Relaxed structures from a DFT study of interstitial He at the antiphase boundary on (110) in InAs (F-43m)

They can include metastable forms and reference structures, such as a clean host or a free molecule. Learned potentials proposed many of the starting structures, and made any amorphous part.

A guest at one site (As64HeIn64), relaxed in r2SCAN:
129
Lattice="8.6396 -6.1091 0 8.6396 6.1091 0 0 0 34.6394" pbc="T T T"
As 4.321 -1.241 1.009
As 8.641 -1.24 1.011
As 12.96 -1.24 1.011
As 8.64 4.869 1.009
In 6.481 -2.766 1.08
In 10.801 -2.767 1.082
In 6.48 3.343 1.08
In 10.801 3.343 1.077
In 8.641 -5.818 3.157
As 6.481 -4.293 3.245
As 10.801 -4.294 3.246
In 4.321 0.291 3.157
In 8.641 0.292 3.159
In 12.96 0.292 3.159
As 6.481 1.816 3.245
As 10.801 1.817 3.243
As 4.321 -1.22 5.315
As 8.641 -1.22 5.316
As 12.96 -1.22 5.316
As 8.641 4.889 5.315
In 6.481 -2.737 5.399
In 10.801 -2.737 5.4
In 6.481 3.372 5.399
In 10.801 3.372 5.398
As 6.481 -4.384 7.531
As 10.801 -4.384 7.531
As 6.481 1.725 7.531
As 10.801 1.725 7.529
In 8.641 -5.962 7.578
In 4.321 0.147 7.578
In 8.641 0.147 7.579
In 12.96 0.147 7.579
As 6.481 -3.251 9.707
As 10.801 -3.251 9.707
In 4.321 -1.673 9.659
In 8.641 -1.673 9.66
In 12.961 -1.673 9.66
As 6.481 2.858 9.707
As 10.801 2.858 9.705
In 8.641 4.436 9.659
In 2.161 1.211 11.839
In 6.481 1.211 11.838
In 10.801 1.21 11.835
In 15.12 1.211 11.838
As 4.321 -0.306 11.922
As 8.64 -0.307 11.923
As 12.961 -0.307 11.923
As 8.64 5.803 11.922
As 6.48 -3.342 13.993
As 10.801 -3.342 13.993
As 6.481 2.767 13.993
As 10.801 2.768 13.987
In 4.321 -1.817 14.08
In 8.64 -1.818 14.082
In 12.961 -1.818 14.082
In 8.641 4.292 14.08
In 10.801 1.24 16.149
As 4.321 -0.285 16.229
As 8.641 -0.287 16.231
As 12.96 -0.287 16.231
In 2.161 1.242 16.159
In 6.482 1.24 16.157
In 15.119 1.239 16.157
As 8.641 5.824 16.229
As 6.479 -3.34 18.319
As 10.801 -3.34 18.322
As 6.482 2.769 18.319
As 10.801 2.77 18.307
In 4.321 -1.813 18.39
In 8.639 -1.815 18.394
In 12.962 -1.815 18.394
In 8.64 4.296 18.39
In 10.8 1.224 20.442
In 2.161 1.238 20.471
In 6.484 1.242 20.469
In 15.117 1.242 20.469
As 4.325 -0.283 20.553
As 8.638 -0.292 20.561
As 12.963 -0.292 20.562
As 8.637 5.826 20.553
As 6.482 -3.363 22.633
As 10.8 -3.363 22.63
As 6.479 2.746 22.633
As 10.8 2.774 22.569
In 4.332 -1.834 22.71
In 8.642 -1.843 22.724
In 12.958 -1.844 22.724
In 8.629 4.276 22.71
As 4.322 -0.195 24.848
In 10.801 1.44 24.825
As 8.64 5.915 24.848
As 8.654 -0.207 24.86
As 12.947 -0.207 24.86
In 2.161 1.383 24.895
In 6.496 1.363 24.889
In 15.105 1.363 24.89
In 6.441 -2.934 26.972
In 10.8 -2.923 26.99
As 8.596 -1.371 27.032
As 13.004 -1.371 27.033
As 4.317 -1.318 27.03
In 6.519 3.175 26.972
In 10.801 3.219 26.962
As 8.644 4.79 27.029
He 10.8 0.144 27.082
In 8.636 -5.79 29.167
In 4.326 0.319 29.167
In 8.631 0.303 29.173
In 12.97 0.303 29.173
As 10.8 1.842 29.247
As 6.477 -4.274 29.252
As 10.801 -4.282 29.256
As 6.485 1.835 29.251
As 4.321 -1.237 31.321
As 8.64 -1.244 31.33
As 12.961 -1.244 31.33
As 8.64 4.872 31.322
In 6.478 -2.764 31.411
In 10.8 -2.767 31.411
In 6.483 3.345 31.411
In 10.8 3.349 31.402
In 8.64 -5.821 33.487
In 4.321 0.288 33.487
In 8.643 0.288 33.49
In 12.959 0.288 33.49
As 6.48 -4.296 33.559
As 10.801 -4.296 33.561
As 6.482 1.813 33.559
As 10.801 1.817 33.553

A guest at one site (As64HeIn64), relaxed in r2SCAN:
129
Lattice="8.6396 -6.1091 0 8.6396 6.1091 0 0 0 34.6394" pbc="T T T"
As 4.32 -1.239 1.007
As 8.639 -1.24 1.008
As 12.959 -1.24 1.008
As 8.639 4.87 1.008
In 6.479 -2.766 1.079
In 10.799 -2.766 1.079
In 6.479 3.343 1.079
In 10.799 3.344 1.081
In 8.639 -5.817 3.156
As 6.479 -4.292 3.244
As 10.799 -4.292 3.244
In 4.32 0.292 3.156
In 8.639 0.292 3.156
In 12.959 0.292 3.156
As 6.479 1.817 3.244
As 10.799 1.816 3.245
As 4.319 -1.219 5.314
As 8.639 -1.22 5.314
As 12.959 -1.22 5.314
As 8.639 4.89 5.314
In 6.479 -2.737 5.398
In 10.799 -2.737 5.398
In 6.479 3.372 5.398
In 10.799 3.372 5.399
As 6.479 -4.385 7.529
As 10.799 -4.385 7.53
As 6.479 1.724 7.529
As 10.799 1.724 7.529
In 8.639 -5.962 7.578
In 4.319 0.147 7.578
In 8.639 0.147 7.577
In 12.959 0.147 7.578
As 6.479 -3.252 9.706
As 10.799 -3.252 9.706
In 4.32 -1.674 9.658
In 8.639 -1.674 9.658
In 12.959 -1.674 9.658
As 6.479 2.858 9.706
As 10.799 2.858 9.705
In 8.639 4.436 9.658
In 2.159 1.21 11.838
In 6.48 1.21 11.837
In 10.799 1.21 11.836
In 15.118 1.21 11.837
As 4.319 -0.307 11.922
As 8.639 -0.308 11.922
As 12.959 -0.308 11.922
As 8.639 5.802 11.922
As 6.479 -3.343 13.991
As 10.799 -3.345 13.994
As 6.48 2.766 13.991
As 10.799 2.766 13.989
In 4.32 -1.818 14.08
In 8.64 -1.82 14.079
In 12.958 -1.82 14.079
In 8.639 4.291 14.08
In 10.799 1.234 16.149
As 4.321 -0.286 16.228
As 8.639 -0.29 16.228
As 12.959 -0.29 16.229
In 2.159 1.239 16.161
In 6.482 1.239 16.156
In 15.117 1.239 16.156
As 8.637 5.823 16.228
As 6.48 -3.345 18.32
As 10.799 -3.346 18.323
As 6.478 2.764 18.32
As 10.799 2.781 18.299
In 4.326 -1.811 18.391
In 8.639 -1.817 18.392
In 12.958 -1.818 18.392
In 8.632 4.298 18.391
In 10.799 1.26 20.441
In 2.159 1.235 20.476
In 6.488 1.221 20.46
In 15.11 1.221 20.46
As 4.32 -0.29 20.558
As 8.643 -0.3 20.558
As 12.955 -0.3 20.558
As 8.638 5.819 20.559
As 6.443 -3.391 22.631
As 10.799 -3.366 22.632
As 6.514 2.718 22.632
As 10.799 2.747 22.64
In 8.592 -1.885 22.715
In 13.006 -1.885 22.716
In 4.307 -1.838 22.718
He 10.799 -0.279 22.735
In 8.651 4.27 22.718
As 4.32 -0.194 24.854
As 8.643 -0.208 24.857
As 12.955 -0.207 24.857
In 2.159 1.382 24.895
In 6.491 1.369 24.908
In 10.799 1.409 24.941
In 15.108 1.369 24.908
As 8.638 5.914 24.854
In 6.481 -2.91 26.981
In 10.798 -2.911 26.982
As 4.326 -1.323 27.033
As 8.638 -1.333 27.036
As 12.959 -1.334 27.036
In 6.478 3.199 26.981
In 10.798 3.227 27.016
As 8.631 4.787 27.034
In 8.637 -5.787 29.168
As 6.477 -4.271 29.249
As 10.799 -4.274 29.249
In 4.321 0.321 29.167
In 8.637 0.316 29.165
In 12.961 0.315 29.165
As 6.481 1.838 29.249
As 10.799 1.832 29.258
As 4.319 -1.237 31.32
As 8.639 -1.238 31.321
As 12.959 -1.238 31.321
As 8.639 4.872 31.32
In 6.479 -2.762 31.408
In 10.799 -2.763 31.407
In 6.479 3.347 31.408
In 10.799 3.347 31.413
In 8.639 -5.82 33.485
In 4.319 0.29 33.485
In 8.639 0.289 33.486
In 12.959 0.289 33.486
As 6.479 -4.294 33.556
As 10.799 -4.294 33.556
As 6.48 1.815 33.556
As 10.799 1.815 33.56

A guest at one site (As64HeIn64), relaxed in r2SCAN:
129
Lattice="8.6396 -6.1091 0 8.6396 6.1091 0 0 0 34.6394" pbc="T T T"
As 4.321 -1.245 1.007
As 8.641 -1.245 1.007
As 12.96 -1.245 1.007
As 8.641 4.864 1.007
In 6.481 -2.771 1.078
In 10.8 -2.771 1.079
In 6.481 3.338 1.078
In 10.8 3.338 1.078
In 8.641 -5.823 3.155
As 6.481 -4.298 3.243
As 10.8 -4.298 3.243
In 4.321 0.286 3.155
In 8.64 0.287 3.155
In 12.96 0.287 3.155
As 6.48 1.811 3.243
As 10.8 1.811 3.243
As 4.321 -1.225 5.313
As 8.64 -1.225 5.313
As 12.96 -1.225 5.313
As 8.64 4.884 5.313
In 6.481 -2.743 5.397
In 10.8 -2.742 5.396
In 6.48 3.367 5.397
In 10.8 3.367 5.397
As 6.481 -4.39 7.528
As 10.8 -4.39 7.526
As 6.48 1.719 7.528
As 10.8 1.72 7.529
In 8.641 -5.968 7.576
In 4.32 0.141 7.576
In 8.641 0.142 7.576
In 12.96 0.142 7.576
As 6.48 -3.256 9.704
As 10.8 -3.256 9.702
In 4.319 -1.679 9.657
In 8.64 -1.678 9.657
In 12.96 -1.678 9.657
As 6.48 2.853 9.704
As 10.8 2.852 9.706
In 8.641 4.43 9.657
In 2.16 1.2 11.827
In 6.477 1.207 11.835
In 10.8 1.206 11.841
In 15.123 1.206 11.835
As 4.32 -0.315 11.921
As 8.638 -0.309 11.919
As 12.962 -0.309 11.919
As 8.64 5.794 11.921
As 6.479 -3.351 13.992
As 10.8 -3.33 13.966
As 6.48 2.758 13.992
As 10.8 2.758 13.996
In 4.32 -1.825 14.082
In 8.631 -1.818 14.079
In 12.967 -1.817 14.079
In 8.639 4.284 14.082
In 6.473 1.219 16.149
In 15.126 1.219 16.149
In 2.16 1.259 16.119
As 4.317 -0.302 16.231
As 8.64 -0.294 16.232
As 12.959 -0.294 16.232
In 10.8 1.233 16.166
As 8.642 5.807 16.231
As 6.514 -3.377 18.326
As 10.799 -3.354 18.329
As 6.445 2.732 18.326
As 10.799 2.758 18.327
In 4.368 -1.861 18.397
In 8.653 -1.819 18.397
In 12.945 -1.819 18.397
He 2.16 -0.299 18.357
In 8.591 4.248 18.397
In 6.47 1.215 20.489
In 10.799 1.23 20.474
In 15.129 1.215 20.488
In 2.16 1.269 20.534
As 4.312 -0.302 20.564
As 8.639 -0.296 20.565
As 12.96 -0.295 20.565
As 8.648 5.807 20.564
As 6.478 -3.369 22.638
As 6.48 2.74 22.639
As 10.799 2.74 22.636
As 10.799 -3.34 22.679
In 4.319 -1.849 22.719
In 8.627 -1.839 22.727
In 12.971 -1.838 22.727
In 8.64 4.26 22.719
As 4.321 -0.205 24.856
As 8.637 -0.195 24.86
As 12.963 -0.195 24.86
In 2.16 1.369 24.922
In 6.475 1.38 24.906
In 10.8 1.379 24.901
In 15.125 1.38 24.905
As 8.64 5.904 24.856
In 6.482 -2.911 26.987
In 10.8 -2.91 26.993
As 4.321 -1.336 27.034
As 8.64 -1.332 27.034
As 12.96 -1.332 27.034
In 6.479 3.198 26.987
In 10.8 3.196 26.985
As 8.64 4.774 27.034
In 8.641 -5.797 29.165
As 6.481 -4.279 29.25
In 4.321 0.313 29.165
In 8.641 0.314 29.166
In 12.96 0.314 29.166
As 6.48 1.83 29.25
As 10.801 1.831 29.25
As 10.801 -4.279 29.254
As 4.321 -1.243 31.32
As 8.641 -1.243 31.32
As 12.96 -1.243 31.32
As 8.64 4.866 31.32
In 6.481 -2.768 31.408
In 10.8 -2.767 31.411
In 6.48 3.342 31.408
In 10.8 3.342 31.408
In 8.641 -5.826 33.485
In 4.321 0.283 33.485
In 8.64 0.284 33.485
In 12.961 0.284 33.485
As 6.481 -4.299 33.556
As 10.801 -4.3 33.558
As 6.481 1.81 33.556
As 10.801 1.81 33.556

A guest at one site (As64HeIn64), relaxed in r2SCAN:
129
Lattice="8.6396 -6.1091 0 8.6396 6.1091 0 0 0 34.6394" pbc="T T T"
As 4.319 -1.239 1.008
As 8.639 -1.238 1.007
As 12.959 -1.239 1.008
As 8.639 4.869 1.009
In 6.479 -2.765 1.082
In 10.799 -2.765 1.082
In 6.478 3.344 1.079
In 10.8 3.344 1.079
In 8.639 -5.817 3.157
As 6.479 -4.292 3.246
As 10.798 -4.292 3.246
In 4.319 0.293 3.157
In 8.639 0.293 3.155
In 12.959 0.293 3.157
As 6.479 1.817 3.244
As 10.799 1.817 3.244
As 4.319 -1.218 5.315
As 8.639 -1.218 5.314
As 12.958 -1.218 5.315
As 8.639 4.891 5.315
In 6.479 -2.736 5.4
In 10.799 -2.736 5.4
In 6.479 3.373 5.399
In 10.799 3.373 5.399
As 6.479 -4.383 7.531
As 10.799 -4.383 7.531
As 6.479 1.727 7.53
As 10.799 1.727 7.53
In 8.639 -5.961 7.579
In 4.319 0.149 7.578
In 8.639 0.149 7.577
In 12.958 0.149 7.578
As 6.479 -3.249 9.707
As 10.798 -3.249 9.707
In 4.319 -1.671 9.659
In 8.639 -1.672 9.656
In 12.958 -1.671 9.659
As 6.479 2.86 9.707
As 10.799 2.86 9.707
In 8.639 4.438 9.66
In 2.159 1.213 11.84
In 6.479 1.214 11.838
In 10.799 1.214 11.838
In 15.118 1.213 11.84
As 4.319 -0.304 11.923
As 8.639 -0.304 11.918
As 12.958 -0.304 11.923
As 8.639 5.805 11.923
As 6.479 -3.341 13.995
As 10.798 -3.341 13.995
As 6.479 2.77 13.992
As 10.798 2.77 13.992
In 4.32 -1.816 14.08
In 8.639 -1.816 14.075
In 12.958 -1.816 14.08
In 8.639 4.296 14.082
As 4.321 -0.283 16.228
As 8.639 -0.281 16.22
As 12.958 -0.283 16.228
In 2.16 1.242 16.161
In 6.478 1.245 16.158
In 10.8 1.245 16.158
In 15.119 1.242 16.161
As 8.639 5.825 16.233
As 6.478 -3.342 18.325
As 10.801 -3.342 18.325
As 6.475 2.777 18.317
As 10.804 2.777 18.317
In 4.324 -1.806 18.391
In 8.639 -1.82 18.371
In 12.955 -1.807 18.391
In 8.639 4.297 18.396
As 8.639 -0.259 20.511
In 2.157 1.238 20.48
In 15.122 1.238 20.48
In 6.47 1.252 20.469
In 10.809 1.252 20.469
As 4.319 -0.286 20.562
As 12.959 -0.286 20.562
As 8.639 5.818 20.562
As 6.494 -3.367 22.639
As 10.785 -3.367 22.639
In 8.639 -1.801 22.648
As 6.487 2.751 22.636
As 10.792 2.751 22.635
In 4.33 -1.869 22.698
In 12.949 -1.869 22.698
In 8.639 4.286 22.735
As 4.359 -0.234 24.842
As 8.64 -0.192 24.842
As 12.919 -0.234 24.842
He 8.639 -3.202 24.911
In 2.231 1.349 24.909
In 15.048 1.349 24.909
In 6.489 1.384 24.901
In 10.79 1.384 24.901
As 8.639 5.936 24.865
In 6.453 -2.922 26.996
In 10.826 -2.922 26.996
As 4.315 -1.326 27.04
As 8.639 -1.338 27.025
As 12.964 -1.326 27.04
In 6.479 3.202 26.983
In 10.8 3.202 26.983
As 8.64 4.778 27.028
In 8.64 -5.8 29.164
In 4.32 0.324 29.171
In 8.639 0.309 29.155
In 12.959 0.324 29.171
As 6.484 1.835 29.246
As 10.795 1.834 29.246
As 6.484 -4.277 29.263
As 10.795 -4.277 29.263
As 4.32 -1.24 31.32
As 8.639 -1.234 31.32
As 12.959 -1.24 31.32
As 8.639 4.87 31.323
In 6.482 -2.761 31.415
In 10.796 -2.761 31.415
In 6.481 3.345 31.407
In 10.798 3.345 31.406
In 8.639 -5.82 33.487
In 4.318 0.287 33.484
In 8.639 0.292 33.485
In 12.96 0.287 33.485
As 6.479 -4.295 33.561
As 10.799 -4.295 33.561
As 6.478 1.815 33.556
As 10.801 1.815 33.556

A guest at one site (As64HeIn64), relaxed in r2SCAN:
129
Lattice="8.6396 -6.1091 0 8.6396 6.1091 0 0 0 34.6394" pbc="T T T"
As 4.318 -1.244 1.001
As 8.639 -1.243 1.004
As 12.961 -1.244 1.001
As 8.639 4.864 0.989
In 6.478 -2.768 1.076
In 10.8 -2.768 1.076
In 6.479 3.338 1.073
In 10.8 3.338 1.073
In 8.64 -5.807 3.124
As 6.477 -4.291 3.244
As 10.802 -4.291 3.244
In 4.317 0.284 3.152
In 8.64 0.288 3.153
In 12.963 0.284 3.152
As 6.476 1.808 3.236
As 10.803 1.808 3.236
As 4.322 -1.22 5.316
As 8.64 -1.22 5.313
As 12.958 -1.22 5.316
As 8.64 4.861 5.252
In 6.482 -2.74 5.406
In 10.798 -2.739 5.406
In 6.469 3.359 5.392
In 10.811 3.36 5.392
In 8.641 -6.023 7.507
As 6.493 -4.377 7.542
As 10.787 -4.376 7.542
As 6.479 1.72 7.531
As 10.801 1.721 7.53
In 8.64 0.143 7.578
In 4.305 0.163 7.573
In 12.975 0.163 7.572
In 8.64 4.417 9.645
As 6.436 -3.212 9.714
As 10.844 -3.212 9.715
In 8.64 -1.66 9.673
In 4.281 -1.65 9.655
In 12.998 -1.649 9.655
As 6.483 2.845 9.712
As 10.796 2.844 9.712
He 8.64 -4.728 9.766
In 6.475 1.207 11.85
In 10.805 1.207 11.85
As 4.317 -0.309 11.934
As 8.64 -0.301 11.938
As 12.963 -0.309 11.934
In 2.169 1.222 11.855
In 15.11 1.223 11.855
As 8.64 5.793 11.929
As 6.479 -3.339 14.013
As 10.799 -3.339 14.012
As 6.478 2.763 14.004
As 10.8 2.763 14.004
In 4.317 -1.818 14.094
In 8.639 -1.815 14.094
In 12.961 -1.818 14.093
In 8.639 4.287 14.085
As 4.318 -0.286 16.241
As 8.639 -0.286 16.243
As 12.96 -0.286 16.241
In 2.158 1.239 16.172
In 6.479 1.239 16.17
In 10.8 1.239 16.17
In 15.121 1.238 16.172
As 8.639 5.819 16.235
As 6.479 -3.342 18.333
As 10.798 -3.341 18.333
As 6.478 2.768 18.331
As 10.799 2.768 18.331
In 4.319 -1.816 18.402
In 8.639 -1.815 18.404
In 12.958 -1.815 18.402
In 8.639 4.294 18.399
In 2.159 1.235 20.48
In 6.479 1.236 20.479
In 10.799 1.236 20.479
In 15.118 1.235 20.48
As 4.319 -0.289 20.567
As 8.639 -0.288 20.568
As 12.958 -0.289 20.567
As 8.639 5.819 20.565
As 6.479 -3.363 22.638
As 10.798 -3.363 22.638
As 6.478 2.747 22.637
As 10.799 2.747 22.637
In 4.319 -1.845 22.721
In 8.639 -1.845 22.722
In 12.958 -1.845 22.721
In 8.638 4.264 22.72
As 4.319 -0.198 24.853
As 8.638 -0.198 24.853
As 12.958 -0.198 24.853
In 2.159 1.379 24.901
In 6.479 1.379 24.9
In 10.798 1.379 24.9
In 15.118 1.379 24.901
As 8.638 5.911 24.851
In 6.479 -2.91 26.982
In 10.798 -2.91 26.982
As 4.319 -1.332 27.029
As 8.638 -1.332 27.029
As 12.958 -1.332 27.029
In 6.479 3.199 26.981
In 10.798 3.199 26.981
As 8.639 4.777 27.027
In 8.639 -5.794 29.157
As 6.479 -4.277 29.245
As 10.799 -4.277 29.245
In 4.318 0.314 29.161
In 8.639 0.314 29.161
In 12.959 0.314 29.16
As 6.478 1.832 29.244
As 10.799 1.832 29.244
As 4.318 -1.241 31.315
As 8.639 -1.242 31.315
As 12.959 -1.241 31.315
As 8.639 4.867 31.309
In 6.478 -2.766 31.404
In 10.799 -2.766 31.404
In 6.479 3.342 31.402
In 10.799 3.342 31.402
In 8.639 -5.823 33.471
In 4.318 0.286 33.48
In 8.639 0.284 33.481
In 12.96 0.286 33.479
As 6.48 -4.297 33.552
As 10.799 -4.297 33.552
As 6.479 1.81 33.551
As 10.799 1.81 33.55

A guest at one site (As64HeIn64), relaxed in r2SCAN:
129
Lattice="8.6396 -6.1091 0 8.6396 6.1091 0 0 0 34.6394" pbc="T T T"
As 4.32 -1.24 1.004
As 8.639 -1.24 1.004
As 12.959 -1.24 1.004
As 8.639 4.869 1.004
In 6.479 -2.766 1.076
In 10.8 -2.766 1.076
In 6.48 3.343 1.076
In 10.799 3.343 1.076
In 8.64 -5.817 3.151
As 6.48 -4.293 3.24
As 10.799 -4.293 3.24
In 4.319 0.291 3.153
In 8.64 0.291 3.153
In 12.959 0.291 3.153
As 6.48 1.816 3.24
As 10.799 1.816 3.24
As 4.319 -1.221 5.311
As 8.639 -1.221 5.31
As 12.96 -1.221 5.311
As 8.639 4.888 5.307
In 6.479 -2.738 5.395
In 10.8 -2.738 5.395
In 6.48 3.371 5.395
In 10.799 3.371 5.395
As 6.48 -4.385 7.526
As 10.8 -4.385 7.527
As 6.479 1.722 7.525
As 10.8 1.722 7.525
In 8.639 -5.963 7.57
In 4.319 0.145 7.575
In 8.639 0.145 7.574
In 12.96 0.145 7.575
In 8.639 4.433 9.647
As 6.48 -3.252 9.703
As 10.8 -3.252 9.703
In 4.318 -1.676 9.654
In 8.64 -1.674 9.655
In 12.961 -1.676 9.654
As 6.48 2.855 9.701
As 10.799 2.855 9.701
In 2.16 1.21 11.835
In 6.476 1.204 11.831
In 10.803 1.205 11.83
In 15.12 1.211 11.835
As 4.316 -0.311 11.918
As 8.639 -0.307 11.919
As 12.963 -0.311 11.918
As 8.639 5.801 11.908
As 6.48 -3.341 13.99
As 10.798 -3.341 13.989
As 6.473 2.756 13.987
As 10.805 2.757 13.986
In 8.639 4.268 14.048
In 4.318 -1.818 14.08
In 8.639 -1.816 14.078
In 12.959 -1.818 14.079
As 4.313 -0.282 16.226
As 8.638 -0.286 16.229
As 12.962 -0.282 16.226
In 2.155 1.244 16.156
In 6.477 1.239 16.159
In 10.798 1.239 16.158
In 15.122 1.243 16.156
As 8.639 5.789 16.188
As 6.442 -3.315 18.326
As 10.833 -3.315 18.327
As 6.482 2.764 18.324
As 10.793 2.763 18.325
He 8.638 -4.872 18.369
In 4.293 -1.796 18.396
In 8.637 -1.808 18.397
In 12.982 -1.796 18.395
In 8.638 4.291 18.395
In 2.163 1.246 20.487
In 6.478 1.238 20.478
In 10.798 1.236 20.477
In 15.114 1.246 20.487
As 4.316 -0.284 20.57
As 8.637 -0.286 20.566
As 12.961 -0.285 20.57
As 8.638 5.804 20.595
As 6.479 -3.356 22.645
As 10.799 -3.355 22.645
As 6.476 2.742 22.641
As 10.803 2.742 22.64
In 4.317 -1.841 22.724
In 8.639 -1.838 22.723
In 12.961 -1.842 22.724
In 8.64 4.251 22.738
As 4.318 -0.196 24.857
As 8.64 -0.194 24.856
As 12.962 -0.197 24.857
In 2.158 1.382 24.906
In 6.478 1.38 24.906
In 10.803 1.38 24.906
In 15.121 1.381 24.905
As 8.64 5.909 24.859
In 6.48 -2.908 26.984
In 10.798 -2.907 26.985
As 4.319 -1.331 27.033
As 8.639 -1.329 27.032
As 12.96 -1.331 27.033
In 6.48 3.2 26.985
In 10.799 3.2 26.985
As 8.64 4.778 27.036
In 8.639 -5.791 29.165
As 6.48 -4.274 29.248
As 10.799 -4.274 29.248
In 4.319 0.317 29.163
In 8.639 0.317 29.164
In 12.96 0.317 29.163
As 6.479 1.834 29.249
As 10.8 1.834 29.248
As 4.319 -1.238 31.318
As 8.639 -1.238 31.318
As 12.959 -1.238 31.318
As 8.64 4.871 31.319
In 6.479 -2.763 31.406
In 10.8 -2.763 31.406
In 6.48 3.346 31.406
In 10.799 3.346 31.406
In 8.639 -5.82 33.482
In 4.32 0.289 33.482
In 8.639 0.289 33.482
In 12.959 0.289 33.482
As 6.48 -4.294 33.554
As 10.799 -4.294 33.554
As 6.48 1.815 33.554
As 10.799 1.815 33.554

A guest at one site (As64HeIn64), relaxed in r2SCAN:
129
Lattice="8.6396 -6.1091 0 8.6396 6.1091 0 0 0 34.6394" pbc="T T T"
He 8.639 -4.29 1.036
As 4.286 -1.209 1.004
As 8.639 -1.235 1.005
As 12.994 -1.209 1.004
As 8.639 4.876 1.008
In 6.432 -2.726 1.075
In 10.848 -2.725 1.075
In 6.493 3.342 1.075
In 10.786 3.343 1.075
In 8.639 -5.856 3.212
As 6.488 -4.285 3.242
As 10.791 -4.286 3.242
In 4.31 0.307 3.167
In 8.639 0.293 3.152
In 12.969 0.307 3.167
As 6.479 1.818 3.243
As 10.8 1.818 3.243
As 4.321 -1.218 5.317
As 8.639 -1.217 5.314
As 12.958 -1.218 5.317
In 6.48 -2.738 5.397
In 10.798 -2.738 5.397
In 6.467 3.361 5.406
In 10.811 3.361 5.405
As 8.639 4.862 5.357
As 6.479 -4.382 7.534
As 10.799 -4.382 7.534
As 6.476 1.717 7.538
As 10.802 1.717 7.538
In 8.639 -5.956 7.601
In 4.314 0.143 7.583
In 8.639 0.142 7.58
In 12.964 0.143 7.583
As 6.478 -3.252 9.712
As 10.799 -3.252 9.712
In 4.318 -1.676 9.665
In 8.639 -1.674 9.663
In 12.96 -1.676 9.665
As 6.479 2.854 9.713
As 10.799 2.854 9.713
In 8.639 4.432 9.671
In 2.159 1.209 11.843
In 6.479 1.208 11.844
In 10.799 1.208 11.844
In 15.119 1.209 11.843
As 4.319 -0.309 11.928
As 8.639 -0.309 11.928
As 12.959 -0.309 11.928
As 8.639 5.801 11.932
As 6.479 -3.345 13.998
As 10.799 -3.345 13.998
As 6.479 2.764 13.998
As 10.799 2.764 13.998
In 4.319 -1.82 14.086
In 8.639 -1.82 14.086
In 12.959 -1.82 14.086
In 8.639 4.288 14.089
As 4.319 -0.289 16.234
As 8.639 -0.289 16.234
As 12.959 -0.289 16.234
In 2.159 1.238 16.163
In 6.479 1.237 16.163
In 10.799 1.237 16.163
In 15.118 1.238 16.163
As 8.639 5.821 16.236
As 6.479 -3.343 18.324
As 10.799 -3.343 18.324
As 6.479 2.766 18.324
As 10.799 2.766 18.324
In 4.319 -1.817 18.396
In 8.639 -1.817 18.396
In 12.959 -1.817 18.396
In 8.639 4.292 18.396
In 2.159 1.235 20.473
In 6.479 1.235 20.473
In 10.799 1.235 20.473
In 15.119 1.235 20.472
As 4.319 -0.29 20.56
As 8.639 -0.29 20.56
As 12.959 -0.29 20.56
As 8.639 5.82 20.56
As 6.479 -3.362 22.63
As 10.799 -3.362 22.63
As 6.479 2.747 22.63
As 10.799 2.747 22.63
In 4.319 -1.845 22.715
In 8.639 -1.845 22.715
In 12.959 -1.845 22.715
In 8.639 4.264 22.714
As 4.319 -0.196 24.846
As 8.639 -0.197 24.847
As 12.959 -0.196 24.846
As 8.639 5.913 24.844
In 2.159 1.382 24.894
In 6.479 1.381 24.894
In 10.799 1.381 24.894
In 15.119 1.382 24.894
In 6.48 -2.907 26.974
In 10.798 -2.907 26.974
As 4.319 -1.33 27.022
As 8.639 -1.328 27.024
As 12.959 -1.33 27.022
In 6.479 3.201 26.974
In 10.799 3.201 26.974
As 8.639 4.78 27.019
In 8.639 -5.785 29.144
As 6.479 -4.27 29.239
As 10.799 -4.27 29.239
In 4.316 0.317 29.153
In 8.639 0.317 29.158
In 12.962 0.318 29.152
As 6.477 1.833 29.237
As 10.801 1.833 29.237
As 4.32 -1.234 31.31
As 8.64 -1.233 31.314
As 12.959 -1.234 31.31
As 8.64 4.855 31.283
In 6.48 -2.759 31.399
In 10.8 -2.76 31.399
In 6.472 3.342 31.397
In 10.807 3.341 31.396
In 8.64 -5.844 33.437
As 6.482 -4.283 33.548
As 10.797 -4.283 33.548
In 4.312 0.304 33.467
In 8.64 0.291 33.484
In 12.967 0.304 33.467
As 6.48 1.818 33.55
As 10.799 1.818 33.55
